Relaxed structures from a DFT study of As on Si's site at the intrinsic stacking fault on (111) in Si (Fd-3m)

They can include metastable forms, forms that only their symmetry keeps from distorting, and reference structures, such as a clean host or a free molecule. Many lattices were held, and may come from another functional. Learned potentials proposed many of the starting structures, and made any amorphous part.

A periodic cell with the fault and a point defect at one site (1 As and 191 Si atoms), relaxed in r2SCAN:
192
Lattice="11.54 -6.6626 0 0 13.3252 0 0 0 25.1684" pbc="T T T"
Si 5.768 -3.33 2.336
Si 9.61 -3.326 2.34
Si 3.854 0.004 2.34
Si 7.693 0.001 2.335
Si 1.93 3.337 2.34
Si 5.772 3.333 2.336
Si 9.616 3.324 2.34
Si 0 6.661 2.336
Si 3.847 6.663 2.335
Si 7.686 6.667 2.34
Si 1.924 9.987 2.34
Si 0 0.001 2.402
Si 7.69 -4.439 3.123
Si 1.94 -1.119 3.119
Si 5.774 -1.111 3.122
Si 9.616 -1.105 3.122
Si 0 2.241 3.119
Si 3.85 2.224 3.123
Si 7.69 2.219 3.122
Si 9.6 5.544 3.119
Si 1.924 5.557 3.122
Si 5.766 5.552 3.122
Si 0 8.881 3.123
Si 3.85 8.881 3.122
Si 7.691 -4.44 5.478
Si 1.92 -1.108 5.478
Si 5.77 -1.109 5.477
Si 9.616 -1.109 5.477
Si 0 2.218 5.478
Si 3.848 2.223 5.478
Si 7.693 2.221 5.477
Si 1.924 5.553 5.477
Si 5.769 5.554 5.476
Si 9.62 5.555 5.478
Si 0 8.882 5.478
Si 3.846 8.883 5.477
Si 9.615 -5.55 6.259
Si 3.848 -2.221 6.258
Si 7.692 -2.22 6.26
Si 1.925 1.112 6.259
Si 5.77 1.112 6.26
Si 9.617 1.111 6.26
Si 0 4.444 6.257
Si 3.847 4.443 6.26
Si 7.692 4.442 6.257
Si 1.923 7.773 6.26
Si 5.769 7.774 6.26
Si 0 11.103 6.259
Si 9.617 -5.551 8.614
Si 3.845 -2.219 8.613
Si 7.693 -2.22 8.614
Si 1.923 1.111 8.614
Si 5.77 1.111 8.614
Si 9.617 1.111 8.614
Si 0 4.441 8.613
Si 3.847 4.443 8.614
Si 7.694 4.443 8.613
Si 1.923 7.774 8.614
Si 5.77 7.774 8.614
Si 0 11.105 8.614
Si 5.769 -3.33 9.4
Si 9.616 -3.33 9.402
Si 0 0.001 9.401
Si 3.847 0.001 9.402
Si 7.693 0.001 9.402
Si 1.923 3.332 9.402
Si 5.771 3.333 9.4
Si 9.617 3.332 9.402
Si 0 6.663 9.4
Si 3.847 6.663 9.402
Si 7.693 6.664 9.402
Si 1.923 9.995 9.402
Si 5.77 -3.33 11.773
Si 9.617 -3.33 11.774
Si 0 0.001 11.774
Si 3.847 0.001 11.774
Si 7.693 0.001 11.774
Si 1.923 3.332 11.774
Si 5.77 3.332 11.773
Si 9.617 3.332 11.774
Si 0 6.663 11.773
Si 3.847 6.663 11.774
Si 7.693 6.663 11.774
Si 1.923 9.995 11.774
Si 9.617 -5.551 12.565
Si 3.847 -2.22 12.565
Si 7.693 -2.22 12.565
Si 1.923 1.111 12.565
Si 5.77 1.112 12.565
Si 9.617 1.111 12.565
Si 0 4.443 12.565
Si 3.847 4.442 12.565
Si 7.693 4.443 12.565
Si 1.923 7.774 12.565
Si 5.77 7.774 12.565
Si 0 11.105 12.565
Si 9.617 -5.551 14.937
Si 3.847 -2.22 14.938
Si 7.693 -2.22 14.937
Si 1.923 1.111 14.937
Si 5.77 1.111 14.937
Si 9.617 1.111 14.937
Si 0 4.443 14.938
Si 3.847 4.442 14.937
Si 7.693 4.442 14.938
Si 1.923 7.774 14.937
Si 5.77 7.774 14.937
Si 0 11.105 14.937
Si 5.771 -3.331 15.726
Si 9.616 -3.33 15.725
Si 0 0.001 15.724
Si 3.847 0.001 15.725
Si 7.693 0.001 15.724
Si 1.923 3.332 15.725
Si 5.769 3.332 15.726
Si 9.617 3.332 15.725
Si 0 6.664 15.726
Si 3.847 6.663 15.724
Si 7.693 6.663 15.725
Si 1.923 9.995 15.725
Si 5.771 -3.331 18.081
Si 9.616 -3.329 18.079
Si 0 0.001 18.079
Si 3.848 0 18.079
Si 7.693 0.001 18.079
Si 1.924 3.333 18.079
Si 5.769 3.331 18.081
Si 9.616 3.331 18.079
Si 0 6.664 18.081
Si 3.847 6.663 18.079
Si 7.692 6.663 18.079
Si 1.924 9.993 18.079
Si 7.695 -4.442 18.864
Si 1.924 -1.11 18.859
Si 5.771 -1.11 18.863
Si 9.617 -1.109 18.863
Si 0 2.222 18.859
Si 3.845 2.22 18.864
Si 7.692 2.221 18.863
Si 1.923 5.554 18.863
Si 5.769 5.552 18.863
Si 9.616 5.553 18.859
Si 0 8.886 18.865
Si 3.848 8.883 18.863
Si 7.69 -4.439 21.223
Si 1.929 -1.113 21.215
Si 5.772 -1.11 21.219
Si 9.616 -1.108 21.219
Si 0 2.229 21.215
Si 3.85 2.224 21.223
Si 7.692 2.22 21.219
Si 9.611 5.549 21.215
Si 1.924 5.555 21.219
Si 5.768 5.552 21.219
Si 0 8.88 21.223
Si 3.848 8.883 21.219
Si 9.621 -5.554 21.988
Si 3.851 -2.223 22.003
Si 7.695 -2.219 22.005
Si 1.918 1.108 21.988
Si 5.77 1.109 22.005
Si 9.615 1.112 22.005
Si 0 4.448 22.003
Si 3.845 4.443 22.005
Si 7.689 4.44 22.003
Si 1.925 7.775 22.005
Si 5.77 7.772 22.005
Si 0 11.111 21.989
Si 9.557 -5.517 24.34
Si 1.982 1.145 24.34
Si 0 11.037 24.34
Si 3.853 -2.224 24.358
Si 7.691 -2.221 24.358
Si 5.77 1.113 24.358
Si 9.618 1.11 24.358
Si 3.849 4.442 24.358
Si 7.686 4.439 24.358
Si 0 4.45 24.358
Si 1.922 7.772 24.358
Si 5.769 7.776 24.358
Si 5.774 -3.333 25.15
As 0 0.001 25.144
Si 7.693 0.001 25.149
Si 5.766 3.33 25.15
Si 0 6.668 25.15
Si 3.847 6.663 25.149
Si 9.622 -3.313 25.157
Si 3.859 -0.012 25.156
Si 1.918 3.349 25.156
Si 9.599 3.328 25.156
Si 7.681 6.65 25.156
Si 1.941 9.99 25.156
